Relaxed crystal structures

Ba3Pd7B2 (R-3m), relaxed in r2SCAN:
{"group": "R-3m", "cell": {"a": 5.71, "c": 23.929}, "sites": [["Ba", "3a", 0, 0, 0], ["Ba", "6c", 0, 0, 0.1432], ["Pd", "3b", 0, 0, 0.5], ["Pd", "18h", 0.1651, 0.8349, 0.3945], ["B", "6c", 0, 0, 0.331]]}

Ba4Pd4H (Pmm2), no spin, relaxed in r2SCAN:
{"group": "Pmm2", "cell": {"a": 4.482, "b": 4.703, "c": 11.901}, "sites": [["Ba", "1a", 0, 0, 0.1377], ["Ba", "1b", 0, 0.5, 0.8572], ["Ba", "1c", 0.5, 0, 0.6397], ["Ba", "1d", 0.5, 0.5, 0.354], ["Pd", "1a", 0, 0, 0.4534], ["Pd", "1b", 0, 0.5, 0.5713], ["Pd", "1c", 0.5, 0, 0.9294], ["Pd", "1d", 0.5, 0.5, 0.0411], ["H", "1b", 0, 0.5, 0.2371]]}

BaPd (P63/mmc), relaxed in r2SCAN:
{"group": "P6_3/mmc", "cell": {"a": 4.616, "c": 16.798}, "sites": [["Ba", "4f", "1/3", "2/3", 0.1319], ["Pd", "2b", 0, 0, 0.25], ["Pd", "2d", "1/3", "2/3", 0.75]]}

Ba8Pd15B (R3m), relaxed in r2SCAN:
{"group": "R3m", "cell": {"a": 11.452, "c": 14.006}, "sites": [["Ba", "3a", 0, 0, 0.375], ["Ba", "3a", 0, 0, 0.6254], ["Ba", "9b", 0.8318, 0.1682, 0.0456], ["Ba", "9b", 0.1617, 0.8383, 0.9622], ["Pd", "9b", 0.1683, 0.8317, 0.3394], ["Pd", "9b", 0.0935, 0.9065, 0.1741], ["Pd", "9b", 0.9178, 0.0822, 0.8337], ["Pd", "18c", 0.7496, 0.7535, 0.5048], ["B", "3a", 0, 0, 0.1231]]}

Ba12Pd23B (P3m1), relaxed in r2SCAN:
{"group": "P3m1", "cell": {"a": 5.665, "c": 28.17}, "sites": [["B", "1a", 0, 0, 0.0465], ["Ba", "1c", "2/3", "1/3", 0.0191], ["Ba", "1b", "1/3", "2/3", 0.9722], ["Pd", "3d", 0.1736, 0.8264, 0.085], ["Pd", "1b", "1/3", "2/3", 0.1713], ["Ba", "1a", 0, 0, 0.1933], ["Ba", "1c", "2/3", "1/3", 0.1508], ["Pd", "3d", 0.5003, 0.4997, 0.2539], ["Pd", "1c", "2/3", "1/3", 0.3364], ["Ba", "1b", "1/3", "2/3", 0.3558], ["Ba", "1a", 0, 0, 0.3157], ["Pd", "3d", 0.8334, 0.1666, 0.4184], ["Pd", "1a", 0, 0, 0.5005], ["Ba", "1c", "2/3", "1/3", 0.5208], ["Ba", "1b", "1/3", "2/3", 0.4793], ["Pd", "3d", 0.1668, 0.8332, 0.5824], ["Pd", "1b", "1/3", "2/3", 0.6646], ["Ba", "1a", 0, 0, 0.6848], ["Ba", "1c", "2/3", "1/3", 0.6441], ["Pd", "3d", 0.4998, 0.5002, 0.7469], ["Pd", "1c", "2/3", "1/3", 0.829], ["Ba", "1b", "1/3", "2/3", 0.8494], ["Ba", "1a", 0, 0, 0.8077], ["Pd", "3d", 0.8336, 0.1664, 0.9112]]}

Ba8Pd11 (R-3m), relaxed in r2SCAN:
{"group": "R-3m", "cell": {"a": 5.621, "c": 55.396}, "sites": [["Ba", "6c", 0, 0, 0.0315], ["Ba", "6c", 0, 0, 0.3856], ["Ba", "6c", 0, 0, 0.4466], ["Ba", "6c", 0, 0, 0.1418], ["Pd", "9e", 0.5, 0, 0], ["Pd", "6c", 0, 0, 0.2912], ["Pd", "18h", 0.8327, 0.1673, 0.085]]}

Ba3Pd4 (Immm), relaxed in r2SCAN:
{"group": "Immm", "cell": {"a": 4.522, "b": 19.197, "c": 4.609}, "sites": [["Ba", "2c", 0.5, 0.5, 0], ["Ba", "4g", 0, 0.1827, 0], ["Pd", "4g", 0, 0.3596, 0], ["Pd", "4h", 0, 0.4318, 0.5]]}

Ba12Pd23B (P3m1), relaxed in r2SCAN:
{"group": "P3m1", "cell": {"a": 5.64, "c": 28.775}, "sites": [["B", "1b", "1/3", "2/3", 0.1135], ["Ba", "1c", "2/3", "1/3", 0.011], ["Ba", "1b", "1/3", "2/3", 0.9644], ["Pd", "3d", 0.1621, 0.8379, 0.0715], ["Pd", "1b", "1/3", "2/3", 0.1831], ["Ba", "1a", 0, 0, 0.1951], ["Ba", "1c", "2/3", "1/3", 0.1401], ["Pd", "3d", 0.5023, 0.4977, 0.259], ["Pd", "1c", "2/3", "1/3", 0.3407], ["Ba", "1b", "1/3", "2/3", 0.3603], ["Ba", "1a", 0, 0, 0.3183], ["Pd", "3d", 0.8336, 0.1664, 0.421], ["Pd", "1a", 0, 0, 0.5019], ["Ba", "1c", "2/3", "1/3", 0.5217], ["Ba", "1b", "1/3", "2/3", 0.4809], ["Pd", "3d", 0.1668, 0.8332, 0.5824], ["Pd", "1b", "1/3", "2/3", 0.6632], ["Ba", "1a", 0, 0, 0.6832], ["Ba", "1c", "2/3", "1/3", 0.6425], ["Pd", "3d", 0.4999, 0.5001, 0.744], ["Pd", "1c", "2/3", "1/3", 0.8247], ["Ba", "1b", "1/3", "2/3", 0.8446], ["Ba", "1a", 0, 0, 0.8037], ["Pd", "3d", 0.8336, 0.1664, 0.9055]]}
